Relaxed structures: SrZrO3/BaTiO3 on LaScO3(001)

Each layer is strained to the substrate's lattice, and an alloy is one ordered cell. In a superlattice, the layers' middles were held while the interfaces relaxed.

A superlattice of the two layers (Ba11O72Sr13Ti11Zr13), relaxed in r2SCAN:
120
Lattice="5.733 0 0 0 5.733 0 0 0 48.7033" pbc="T T T"
O 4.365 1.394 0.002
Ba 2.866 0.038 1.982
O 2.811 2.829 2.016
Ba 5.724 2.913 1.981
O 0.062 5.704 1.968
Ti 0.01 0.144 3.924
O 4.342 1.367 3.931
O 4.258 4.234 3.935
O 1.401 1.375 3.97
Ti 2.854 3.011 3.974
O 1.467 4.24 3.972
O 2.873 2.842 5.942
O 5.727 5.712 5.944
Ba 2.871 0.03 5.951
Ba 5.729 2.892 5.951
Ti 0 0 7.906
O 1.433 1.433 7.906
O 4.3 1.433 7.907
Ti 2.866 2.866 7.906
O 1.433 4.3 7.906
O 4.3 4.3 7.907
O 0 0 9.883
Ba 2.867 0 9.883
Ba 0 2.866 9.883
O 2.866 2.866 9.883
Ti 0 0 11.86
O 1.433 1.433 11.86
O 4.3 1.433 11.86
Ti 2.866 2.866 11.86
O 1.433 4.3 11.86
O 4.3 4.3 11.86
O 0 0 13.836
Ba 2.866 0 13.836
Ba 0 2.867 13.836
O 2.867 2.867 13.836
Ti 0.142 0 15.819
O 1.364 1.397 15.817
O 4.234 1.472 15.829
Ti 3.005 2.868 15.823
O 1.367 4.339 15.812
O 4.235 4.262 15.825
Ba 2.92 0.002 17.787
Ba 0.058 2.87 17.791
O 2.796 2.873 17.787
O 5.708 5.726 17.8
O 4.249 1.478 19.727
Ti 0.136 0.01 19.781
O 1.393 1.378 19.82
Ti 3.016 2.87 19.773
O 4.212 4.286 19.763
O 1.38 4.351 19.838
Sr 2.94 0.04 21.639
O 5.543 0.013 21.705
O 2.923 2.796 21.711
Ba 0.035 2.889 21.709
O 1.759 4.617 23.58
O 1.153 1.716 23.778
Zr 2.853 2.855 23.84
Zr 0.039 5.709 23.835
O 4.05 1.174 23.99
O 4.565 4.04 24.062
O 0.338 0.033 25.906
Sr 5.725 2.71 25.911
O 2.534 2.993 25.905
Sr 2.885 5.591 25.858
O 4.042 1.173 27.666
O 4.572 4.028 27.722
Zr 2.878 2.874 27.979
Zr 5.726 5.731 27.979
O 1.182 1.686 28.243
O 1.687 4.551 28.274
Sr 2.839 0.171 30.041
O 3.259 2.759 30.047
Sr 0.03 3.035 30.036
O 5.339 5.646 30.047
O 1.185 1.682 31.809
O 1.681 4.548 31.809
Zr 0 0 32.112
Zr 2.866 2.866 32.112
O 4.052 1.185 32.416
O 4.548 4.051 32.416
O 0.395 0.097 34.186
Sr 5.705 2.697 34.186
O 2.472 2.963 34.186
Sr 2.895 5.563 34.186
O 4.052 1.185 35.957
O 4.548 4.051 35.957
Zr 0 0 36.26
Zr 2.866 2.866 36.26
O 1.185 1.682 36.563
O 1.681 4.548 36.563
Sr 2.838 0.17 38.334
O 3.261 2.77 38.334
Sr 0.028 3.036 38.334
O 5.338 5.636 38.334
O 1.184 1.68 40.108
O 1.681 4.548 40.103
Zr 2.869 2.866 40.397
Zr 5.73 5.732 40.403
O 4.048 1.18 40.706
O 4.551 4.046 40.704
O 0.374 0.083 42.482
Sr 5.704 2.695 42.491
O 2.488 2.962 42.467
Sr 2.891 5.562 42.485
O 4.026 1.152 44.297
O 4.572 4.025 44.322
Zr 2.843 2.847 44.527
Zr 0.02 5.719 44.552
O 1.119 1.74 44.783
O 1.737 4.599 44.802
O 3.145 2.773 46.589
Sr 2.875 0.074 46.682
Sr 5.708 2.943 46.677
O 5.49 5.699 46.657
O 1.395 1.373 48.482
O 1.384 4.33 48.47
Ti 5.693 0.038 48.582
Zr 2.859 2.899 48.622
O 4.329 4.351 48.686
